Relaxed structures from a DFT study of O on C's site next to O on C's site in C (Fd-3m)

They can include metastable forms and reference structures, such as a clean host or a free molecule. Learned potentials proposed many of the starting structures, and made any amorphous part.

A periodic cell (C254O2, net moment 2 μB), relaxed in HSE06:
256
Lattice="-7.0913 7.0913 7.0913 7.0913 -7.0913 7.0913 7.0913 7.0913 -7.0913" pbc="T T T"
C 7.055 5.306 -5.303
C 6.15 7.968 -4.412
C 7.805 6.061 -4.288
C 5.298 5.313 -3.54
C 8.843 5.308 -3.535
C 7.055 7.077 -3.533
C 5.29 8.861 -3.533
C 9.745 2.66 -2.661
C 4.424 4.43 -2.656
C 7.976 4.414 -2.641
C 6.172 6.204 -2.636
C 4.413 7.979 -2.647
C 2.654 9.762 -2.647
C 5.324 3.548 -1.775
C 8.86 3.538 -1.764
C 3.542 5.322 -1.77
C 7.085 5.317 -1.766
C 1.77 7.093 -1.767
C 5.299 7.091 -1.759
C 3.536 8.869 -1.764
C 1.771 10.656 -1.754
C 2.693 0.901 -0.898
C 0.905 2.67 -0.896
C 4.45 2.665 -0.891
C 7.978 2.656 -0.883
C 11.505 2.664 -0.891
C 2.663 4.438 -0.887
C 6.206 4.435 -0.883
C 9.745 4.434 -0.887
C 0.886 6.204 -0.882
C 4.424 6.208 -0.877
C 7.975 6.206 -0.887
C 2.654 7.981 -0.879
C 6.201 7.976 -0.888
C 0.886 9.761 -0.876
C 1.943 1.917 -0.143
C 14.061 0.012 0.016
C 5.342 1.779 -0.006
C 8.86 1.772 0.002
C 12.373 1.78 -0.007
C -0.001 3.538 0.003
C 7.096 3.549 0.002
C 3.576 3.568 -0.001
C 10.626 3.551 -0.001
C 1.773 5.317 0.001
C 5.324 5.327 0.004
C 0.001 7.091 0.004
C 3.54 7.093 0.006
C 1.771 8.869 0.006
C 0 10.649 0.009
C 2.779 -0.871 0.899
O 0.504 0.897 0.877
C 4.472 0.896 0.878
C 7.98 0.886 0.887
C 11.497 0.886 0.887
C 2.693 2.671 0.872
C 6.218 2.666 0.888
C 9.742 2.663 0.889
C 0.885 4.424 0.883
C 4.449 4.446 0.887
C 7.978 4.438 0.889
C 2.657 6.204 0.889
C 6.208 6.211 0.888
C 0.886 7.979 0.888
C 4.43 7.979 0.889
C -0.89 9.752 0.889
C 2.658 9.756 0.89
C 0.883 11.542 0.906
O 2.153 -0.011 1.784
C 5.342 0.001 1.773
C 8.86 0 1.773
C 12.368 -0.009 1.783
C -0.122 1.757 1.761
C 3.598 1.792 1.764
C 7.098 1.778 1.777
C 10.621 1.776 1.776
C 1.773 3.527 1.754
C 5.335 3.557 1.775
C 8.861 3.552 1.778
C -0.001 5.313 1.77
C 3.547 5.317 1.772
C 7.094 5.325 1.777
C 1.771 7.09 1.772
C 5.318 7.093 1.775
C 0 8.865 1.771
C 3.544 8.867 1.774
C 1.772 10.644 1.777
C 2.779 0.874 2.644
C 0.882 2.609 2.61
C 2.658 -2.652 2.657
C 4.466 -0.894 2.667
C 7.979 -0.885 2.658
C 11.498 -0.893 2.666
C 6.218 0.889 2.663
C 9.741 0.89 2.665
C 4.458 2.671 2.657
C 7.979 2.668 2.667
C 11.505 2.663 2.664
C -0.892 4.425 2.653
C 2.657 4.42 2.652
C 6.212 4.441 2.664
C 0.886 6.2 2.655
C 4.43 6.205 2.66
C -0.883 7.976 2.654
C 2.656 7.978 2.656
C 0.884 9.752 2.659
C -0.92 11.501 2.661
C 3.544 -3.542 3.545
C 7.094 -3.548 3.547
C 8.861 -1.769 3.543
C 1.775 1.724 3.496
C -0.004 3.52 3.524
C 3.55 3.54 3.537
C -1.773 5.316 3.544
C 1.771 5.308 3.536
C 5.319 5.32 3.549
C -3.545 7.093 3.548
C 0.003 7.088 3.539
C 3.538 7.09 3.54
C -1.767 8.861 3.537
C 1.771 8.864 3.543
C 5.316 8.864 3.547
C -0.006 10.63 3.547
C 5.335 -1.778 3.551
C 3.594 -0.003 3.564
C 7.097 0.002 3.55
C 10.622 0.001 3.553
C 5.334 1.778 3.55
C 8.86 1.78 3.555
C 7.095 3.557 3.557
C 10.628 3.552 3.552
C 6.204 -4.433 4.436
C 4.433 -2.659 4.432
C 7.98 -2.651 4.425
C 2.658 -0.884 4.425
C 6.214 -0.887 4.438
C 9.743 -0.885 4.436
C 0.883 0.867 4.414
C 4.456 0.885 4.444
C 7.978 0.891 4.439
C 2.661 2.637 4.407
C -0.893 2.65 4.427
C 6.211 2.665 4.439
C -2.661 4.434 4.435
C 0.886 4.413 4.414
C 4.43 4.43 4.431
C -4.434 6.213 4.444
C -0.879 6.2 4.424
C 2.654 6.199 4.425
C 6.2 6.212 4.439
C -2.642 7.977 4.419
C 0.887 7.976 4.427
C 4.418 7.978 4.425
C -0.885 9.747 4.43
C 7.978 4.45 4.451
C 7.09 -5.321 5.326
C 5.315 -3.546 5.32
C 8.864 -3.528 5.301
C 3.544 -1.772 5.315
C 7.094 -1.773 5.321
C 1.772 -0.004 5.311
C 5.33 0 5.327
C 0 1.765 5.307
C 3.549 1.766 5.312
C 7.094 1.779 5.326
C -1.773 3.544 5.317
C 1.77 3.528 5.3
C 5.318 3.548 5.321
C -3.542 5.327 5.325
C 0.003 5.307 5.307
C 3.537 5.312 5.313
C 7.087 5.341 5.345
C -5.318 7.111 5.338
C -1.756 7.09 5.308
C 1.77 7.087 5.312
C 5.292 7.093 5.307
C -3.515 8.865 5.297
C 0.005 8.862 5.315
C 3.534 8.865 5.313
C 6.205 -2.663 6.206
C 4.433 -0.887 6.205
C 2.658 0.883 6.199
C 6.21 0.887 6.211
C 0.886 2.65 6.195
C -2.662 2.662 6.207
C 4.429 2.657 6.203
C -0.88 4.426 6.199
C 2.654 4.42 6.194
C 6.198 4.438 6.214
C -4.43 4.458 6.227
C -2.633 6.208 6.193
C 0.888 6.197 6.197
C 4.414 6.2 6.202
C -0.874 7.977 6.199
C 2.651 7.976 6.201
C 6.154 7.981 6.188
C -6.209 6.254 6.256
C 1.771 -1.769 7.091
C 5.316 -1.774 7.092
C 0 0.002 7.091
C 3.545 -0.001 7.089
C -1.773 1.773 7.092
C 1.771 1.768 7.086
C 5.318 1.773 7.091
C 0.003 3.538 7.085
C 3.536 3.537 7.087
C -3.543 3.552 7.099
C -1.757 5.315 7.087
C 1.769 5.31 7.084
C 5.29 5.306 7.095
C -5.316 5.369 7.141
C -3.493 7.101 7.073
C 0.007 7.088 7.087
C 3.53 7.088 7.089
C 6.154 -4.415 7.975
C 4.418 -2.651 7.978
C 2.656 -0.883 7.978
C 6.204 -0.889 7.977
C 0.886 0.885 7.977
C 4.43 0.885 7.977
C -0.881 2.653 7.977
C 2.654 2.652 7.974
C -2.635 4.42 7.98
C 0.887 4.426 7.974
C 4.413 4.421 7.977
C -0.873 6.202 7.975
C 2.65 6.2 7.975
C 6.15 6.186 7.988
C 5.292 -3.534 8.863
C 3.538 -1.767 8.866
C 1.771 0.001 8.866
C 5.318 -0.002 8.863
C 0.001 1.77 8.864
C 3.54 1.767 8.863
C -1.761 3.538 8.865
C 1.77 3.54 8.862
C 5.299 3.532 8.864
C -3.497 5.301 8.868
C 0.006 5.314 8.863
C 3.53 5.312 8.864
C 4.424 2.65 9.748
C 2.652 4.429 9.749
C 2.654 -2.652 9.757
C 0.886 -0.881 9.756
C 4.43 -0.887 9.751
C -0.888 0.887 9.753
C 2.657 0.884 9.752
C -2.659 2.66 9.751
C 0.886 2.656 9.751
C -0.878 4.426 9.752
C 1.771 -1.763 10.648
C -0.001 0.003 10.643
C 1.773 1.772 10.639
C 3.542 3.543 10.634
C 0.885 0.89 11.531
C 2.663 2.66 11.517

A periodic cell (C254O2), relaxed in HSE06:
256
Lattice="-7.0913 7.0913 7.0913 7.0913 -7.0913 7.0913 7.0913 7.0913 -7.0913" pbc="T T T"
C 7.055 5.307 -5.304
C 6.15 7.968 -4.412
C 7.807 6.064 -4.29
C 5.298 5.313 -3.54
C 8.843 5.308 -3.535
C 7.055 7.077 -3.533
C 5.29 8.861 -3.533
C 9.745 2.66 -2.661
C 4.424 4.43 -2.656
C 7.975 4.415 -2.641
C 6.172 6.204 -2.637
C 4.413 7.979 -2.647
C 2.654 9.762 -2.647
C 5.324 3.548 -1.775
C 8.86 3.538 -1.765
C 3.542 5.322 -1.77
C 7.085 5.317 -1.766
C 1.77 7.093 -1.767
C 5.299 7.091 -1.759
C 3.536 8.869 -1.764
C 1.77 10.656 -1.754
C 2.693 0.901 -0.898
C 0.905 2.669 -0.896
C 4.45 2.665 -0.891
C 7.978 2.656 -0.883
C 11.505 2.664 -0.891
C 2.663 4.438 -0.887
C 6.206 4.435 -0.883
C 9.745 4.434 -0.887
C 0.886 6.204 -0.882
C 4.424 6.208 -0.877
C 7.975 6.206 -0.887
C 2.654 7.981 -0.879
C 6.201 7.976 -0.888
C 0.886 9.761 -0.876
C 1.941 1.914 -0.141
C 14.061 0.012 0.016
C 5.342 1.779 -0.006
C 8.86 1.772 0.002
C 12.373 1.78 -0.007
C -0.001 3.538 0.003
C 7.096 3.549 0.002
C 3.576 3.568 -0.001
C 10.626 3.551 -0.001
C 1.773 5.317 0.001
C 5.324 5.327 0.004
C 0.001 7.091 0.004
C 3.54 7.093 0.006
C 1.771 8.869 0.006
C -0.001 10.649 0.009
C 2.779 -0.87 0.899
O 0.505 0.895 0.878
C 4.472 0.896 0.877
C 7.98 0.886 0.887
C 11.497 0.886 0.887
C 2.693 2.671 0.873
C 6.218 2.666 0.887
C 9.742 2.663 0.889
C 0.885 4.424 0.883
C 4.449 4.446 0.887
C 7.978 4.438 0.889
C 2.657 6.204 0.889
C 6.208 6.211 0.888
C 0.886 7.979 0.888
C 4.43 7.979 0.889
C -0.89 9.752 0.888
C 2.658 9.756 0.89
C 0.883 11.542 0.906
O 2.152 -0.009 1.782
C 5.342 0.001 1.773
C 8.86 0 1.773
C 12.368 -0.009 1.783
C -0.122 1.757 1.761
C 3.599 1.792 1.764
C 7.098 1.778 1.777
C 10.621 1.776 1.776
C 1.774 3.527 1.754
C 5.336 3.557 1.775
C 8.861 3.552 1.778
C -0.001 5.312 1.77
C 3.547 5.317 1.772
C 7.094 5.325 1.777
C 1.771 7.09 1.772
C 5.318 7.093 1.775
C 0 8.865 1.771
C 3.544 8.867 1.774
C 1.772 10.645 1.777
C 2.779 0.874 2.644
C 0.882 2.609 2.611
C 2.658 -2.652 2.657
C 4.466 -0.894 2.667
C 7.979 -0.885 2.659
C 11.498 -0.893 2.666
C 6.218 0.889 2.663
C 9.741 0.89 2.665
C 4.458 2.671 2.657
C 7.979 2.668 2.667
C 11.505 2.663 2.664
C -0.892 4.425 2.653
C 2.657 4.42 2.652
C 6.212 4.441 2.664
C 0.886 6.2 2.655
C 4.43 6.205 2.66
C -0.883 7.976 2.654
C 2.656 7.978 2.656
C 0.884 9.752 2.659
C -0.919 11.501 2.661
C 3.544 -3.542 3.545
C 7.094 -3.548 3.547
C 8.861 -1.77 3.543
C 1.775 1.724 3.496
C 5.334 1.778 3.55
C -0.004 3.52 3.524
C 3.55 3.54 3.537
C -1.773 5.316 3.544
C 1.771 5.308 3.536
C 5.319 5.32 3.549
C -3.545 7.093 3.548
C 0.003 7.088 3.539
C 3.538 7.09 3.54
C -1.767 8.861 3.537
C 1.771 8.865 3.542
C 5.316 8.864 3.547
C -0.006 10.631 3.547
C 5.335 -1.778 3.551
C 3.594 -0.003 3.563
C 7.097 0.002 3.55
C 10.622 0.001 3.553
C 8.86 1.78 3.555
C 7.095 3.557 3.557
C 10.628 3.552 3.552
C 6.205 -4.433 4.436
C 4.433 -2.659 4.432
C 7.98 -2.652 4.425
C 2.658 -0.883 4.425
C 6.214 -0.887 4.438
C 9.743 -0.885 4.436
C 0.883 0.867 4.414
C 4.456 0.885 4.444
C 7.978 0.891 4.439
C 2.661 2.637 4.407
C -0.893 2.65 4.427
C 6.211 2.665 4.439
C -2.661 4.434 4.435
C 0.886 4.413 4.414
C 4.43 4.43 4.431
C -4.434 6.213 4.444
C -0.879 6.2 4.424
C 2.654 6.199 4.425
C 6.2 6.212 4.439
C -2.642 7.978 4.419
C 0.887 7.976 4.427
C 4.418 7.978 4.425
C -0.885 9.747 4.43
C 7.978 4.45 4.451
C 7.09 -5.321 5.326
C 5.315 -3.546 5.32
C 8.864 -3.528 5.302
C 3.544 -1.772 5.315
C 7.094 -1.774 5.321
C 1.772 -0.003 5.311
C 5.33 0 5.327
C -0.001 1.765 5.307
C 3.549 1.766 5.312
C 7.094 1.779 5.326
C -1.773 3.544 5.317
C 1.77 3.528 5.3
C 5.318 3.548 5.321
C -3.541 5.327 5.325
C 0.003 5.307 5.307
C 3.537 5.312 5.313
C 7.087 5.341 5.345
C -5.318 7.111 5.338
C -1.756 7.09 5.307
C 1.77 7.087 5.312
C 5.292 7.093 5.307
C -3.515 8.865 5.297
C 0.005 8.862 5.315
C 3.535 8.865 5.313
C 6.205 -2.663 6.206
C 4.433 -0.887 6.204
C 2.658 0.883 6.199
C 6.21 0.887 6.211
C 0.886 2.65 6.195
C -2.662 2.662 6.207
C 4.429 2.657 6.203
C -0.88 4.426 6.199
C 2.654 4.42 6.194
C 6.198 4.438 6.214
C -4.43 4.458 6.227
C -2.633 6.208 6.193
C 0.888 6.197 6.197
C 4.414 6.2 6.201
C -0.874 7.977 6.199
C 2.651 7.976 6.201
C 6.155 7.981 6.188
C -6.209 6.254 6.256
C 1.771 -1.769 7.091
C 5.316 -1.774 7.092
C 0 0.002 7.091
C 3.544 -0.001 7.089
C -1.773 1.773 7.092
C 1.771 1.768 7.086
C 5.318 1.773 7.091
C 0.003 3.538 7.086
C 3.536 3.537 7.087
C -3.543 3.552 7.099
C -1.757 5.315 7.087
C 1.769 5.31 7.084
C 5.29 5.306 7.095
C -5.316 5.369 7.141
C -3.493 7.101 7.072
C 0.007 7.088 7.087
C 3.53 7.088 7.089
C 6.155 -4.415 7.975
C 4.418 -2.651 7.978
C 2.656 -0.883 7.978
C 6.204 -0.889 7.977
C 0.886 0.885 7.977
C 4.43 0.885 7.977
C -0.881 2.653 7.977
C 2.654 2.652 7.974
C -2.635 4.42 7.98
C 0.887 4.425 7.974
C 4.413 4.421 7.977
C -0.873 6.202 7.975
C 2.65 6.2 7.975
C 6.149 6.185 7.988
C 5.292 -3.534 8.863
C 3.538 -1.767 8.866
C 1.771 0.001 8.866
C 5.318 -0.002 8.863
C 0.001 1.77 8.864
C 3.54 1.767 8.863
C -1.761 3.538 8.865
C 1.77 3.54 8.862
C 5.299 3.532 8.864
C -3.498 5.301 8.867
C 0.006 5.314 8.863
C 3.53 5.312 8.864
C 4.424 2.651 9.748
C 2.652 4.428 9.749
C 2.654 -2.652 9.757
C 0.886 -0.881 9.756
C 4.43 -0.887 9.751
C -0.888 0.887 9.753
C 2.657 0.884 9.752
C -2.659 2.66 9.751
C 0.886 2.656 9.751
C -0.878 4.426 9.752
C 1.771 -1.763 10.648
C -0.001 0.003 10.643
C 1.773 1.772 10.639
C 3.542 3.543 10.634
C 0.885 0.89 11.531
C 2.663 2.66 11.518

A periodic cell (C254O2, charge +2), relaxed in DD-r2SCAN (17.3% exact exchange):
256
Lattice="-7.0913 7.0913 7.0913 7.0913 -7.0913 7.0913 7.0913 7.0913 -7.0913" pbc="T T T"
C 6.215 6.229 -6.199
C 7.114 5.329 -5.323
C 6.21 4.437 -4.426
C 7.991 6.143 -4.37
C 4.432 6.207 -4.433
C 3.547 3.548 -3.547
C 7.092 3.542 -3.541
C 5.321 5.321 -3.547
C 8.876 5.285 -3.511
C 3.546 7.094 -3.547
C 6.201 2.657 -2.656
C 4.432 4.433 -2.659
C 2.66 6.207 -2.661
C 6.21 6.2 -2.663
C 4.436 7.977 -2.665
C 2.659 9.754 -2.656
C 7.977 4.414 -2.64
C 3.538 1.778 -1.768
C 7.088 1.771 -1.77
C 5.316 3.545 -1.772
C 8.863 3.536 -1.762
C 3.547 5.321 -1.775
C 7.092 5.315 -1.768
C 1.774 7.094 -1.773
C 5.323 7.093 -1.777
C 3.548 8.865 -1.775
C 1.77 10.642 -1.766
C 2.634 0.882 -0.875
C 6.202 0.884 -0.883
C 4.428 2.657 -0.884
C 7.974 2.654 -0.88
C 11.512 2.665 -0.891
C 2.656 4.436 -0.89
C 6.201 4.43 -0.883
C 9.747 4.43 -0.88
C 0.887 6.209 -0.887
C 4.433 6.204 -0.889
C 7.976 6.203 -0.882
C 2.661 7.978 -0.888
C 0.887 9.753 -0.883
C 1.757 1.835 -0.061
C 3.534 0.005 0.025
C 7.09 -0.002 0
C 5.316 1.771 0.002
C 8.861 1.771 0.003
C 12.389 1.782 -0.008
C 3.538 3.541 -0.005
C 7.088 3.544 0.003
C 10.63 3.548 0.003
C 1.772 5.323 -0.002
C 5.315 5.315 0
C 8.862 5.318 0.004
C 0.001 7.094 0.003
C 3.547 7.091 -0.002
C 7.09 7.09 0.001
C 1.773 8.864 0
C 0 10.639 0.002
O 0.715 1.057 0.716
C 9.749 -0.886 0.885
C 4.434 0.881 0.893
C 7.976 0.886 0.888
C 11.514 0.891 0.883
C 2.634 2.648 0.892
C 6.202 2.657 0.889
C 9.746 2.66 0.888
C 0.881 4.44 0.883
C 4.425 4.427 0.888
C 7.974 4.431 0.889
C -0.889 6.209 0.888
C 2.658 6.205 0.885
C 6.202 6.202 0.887
C 0.886 7.978 0.888
C 4.432 7.976 0.885
C 2.66 9.746 0.887
C -0.885 9.753 0.889
C 0.891 11.52 0.893
C 10.638 -1.77 1.771
C 5.325 -0.004 1.778
C 8.863 0.001 1.773
C 12.406 0.006 1.768
C 3.534 1.749 1.769
C -0.063 1.835 1.759
C 7.09 1.773 1.775
C 10.631 1.775 1.774
C 1.766 3.549 1.768
C 5.312 3.54 1.772
C 8.861 3.547 1.776
C -0.004 5.323 1.774
C 3.542 5.317 1.771
C 7.087 5.316 1.773
C -1.775 7.094 1.776
C 1.771 7.091 1.773
C 5.316 7.089 1.771
C -0.001 8.864 1.775
C 3.545 8.861 1.772
C -1.768 10.642 1.772
C 1.776 10.629 1.778
O 1.942 -0.171 1.944
C -0.877 0.882 2.636
C 0.89 2.648 2.636
C 9.751 -2.657 2.658
C 4.451 -0.895 2.669
C 7.979 -0.884 2.658
C 2.72 0.872 2.722
C 6.208 0.887 2.662
C 9.749 0.888 2.66
C 4.426 2.653 2.665
C 7.976 2.661 2.663
C -0.892 4.436 2.658
C 2.656 4.431 2.658
C 6.2 4.43 2.661
C -2.663 6.207 2.662
C 0.883 6.205 2.66
C 4.429 6.203 2.658
C 7.975 6.205 2.659
C -0.89 7.978 2.663
C 2.656 7.976 2.658
C 6.203 7.976 2.656
C 0.885 9.746 2.662
C 4.433 9.745 2.658
C -2.658 9.754 2.661
C 2.667 11.504 2.669
C 8.865 -1.767 3.541
C 0.023 0.005 3.535
C 7.094 0.001 3.547
C 1.767 1.749 3.535
C -1.77 1.778 3.54
C 8.863 1.776 3.548
C -3.549 3.548 3.549
C -0.006 3.541 3.54
C 3.543 3.542 3.544
C 7.089 3.548 3.549
C -1.777 5.321 3.549
C 1.769 5.317 3.544
C 5.315 5.316 3.544
C -3.549 7.094 3.548
C -0.004 7.091 3.548
C 3.539 7.089 3.541
C 7.088 7.091 3.542
C -1.776 8.865 3.549
C 1.77 8.861 3.547
C 5.315 8.862 3.541
C 5.328 -1.778 3.552
C 3.578 -0.013 3.58
C 5.321 1.771 3.55
C 3.55 10.627 3.552
C 9.747 -4.428 4.429
C 4.433 -2.661 4.435
C 7.976 -2.649 4.423
C 6.209 -0.884 4.435
C 0.891 0.881 4.436
C 7.979 0.889 4.434
C -0.886 2.657 4.429
C 2.663 2.653 4.428
C 6.206 2.662 4.435
C -2.661 4.433 4.434
C 0.886 4.427 4.427
C 4.43 4.431 4.432
C 7.978 4.438 4.438
C -4.435 6.207 4.434
C -0.891 6.204 4.435
C 2.656 6.203 4.431
C 6.2 6.207 4.429
C -2.667 7.977 4.438
C 0.883 7.976 4.434
C 4.421 7.978 4.423
C 2.656 9.745 4.435
C 2.667 -0.895 4.453
C 4.449 0.886 4.451
C 5.315 -3.543 5.317
C 8.862 -3.527 5.301
C 3.55 -1.778 5.329
C 7.092 -1.767 5.317
C 1.776 -0.004 5.327
C 5.327 0 5.329
C 0 1.771 5.317
C 3.548 1.771 5.323
C 7.092 1.775 5.321
C -1.774 3.545 5.318
C 1.771 3.54 5.314
C 5.318 3.547 5.32
C -3.549 5.321 5.322
C -0.002 5.315 5.317
C 3.542 5.316 5.317
C 7.085 5.325 5.324
C -1.779 7.093 5.325
C 1.769 7.089 5.318
C 5.299 7.092 5.301
C 3.539 8.862 5.317
C 7.964 -4.398 6.172
C 6.198 -2.649 6.2
C 4.433 -0.884 6.211
C -0.885 0.884 6.203
C 2.66 0.887 6.21
C 6.209 0.889 6.211
C -2.658 2.657 6.203
C 0.887 2.657 6.203
C 4.433 2.662 6.208
C -4.428 4.437 6.211
C -0.885 4.43 6.203
C 2.659 4.43 6.202
C 6.206 4.436 6.207
C -6.201 6.229 6.216
C -2.665 6.2 6.211
C 0.885 6.202 6.203
C 4.427 6.207 6.201
C 2.654 7.976 6.205
C 6.17 7.991 6.172
C 7.028 7.106 7.03
C 7.081 -3.526 7.083
C 5.315 -1.767 7.094
C 3.545 0.001 7.096
C -1.772 1.771 7.09
C 1.773 1.773 7.092
C 5.319 1.775 7.094
C -3.543 3.542 7.094
C 0.001 3.544 7.09
C 3.548 3.548 7.091
C -5.325 5.329 7.116
C -1.77 5.315 7.094
C 1.772 5.316 7.089
C 5.322 5.325 7.087
C 3.54 7.091 7.09
C 6.17 -4.398 7.965
C 4.421 -2.649 7.978
C 2.656 -0.884 7.981
C 0.886 0.886 7.978
C 4.432 0.889 7.981
C -0.882 2.654 7.976
C 2.661 2.661 7.978
C -2.642 4.414 7.979
C 0.887 4.431 7.976
C 4.436 4.438 7.979
C -4.372 6.143 7.993
C -0.883 6.203 7.978
C 5.299 -3.527 8.864
C 3.539 -1.767 8.867
C 1.771 0.001 8.865
C 0.001 1.771 8.862
C 3.547 1.776 8.865
C -1.764 3.536 8.865
C 1.774 3.547 8.863
C -3.513 5.285 8.878
C 0.002 5.318 8.863
C 4.427 -4.428 9.749
C 0.887 2.66 9.748
C -0.882 4.43 9.749
C 2.656 -2.657 9.753
C 2.658 0.888 9.751
C 1.769 -1.77 10.64
C 1.772 1.775 10.633
C 0.001 3.548 10.632
C 0.881 0.891 11.516
C -0.893 2.665 11.514
C 1.766 0.006 12.407
C -0.01 1.782 12.391
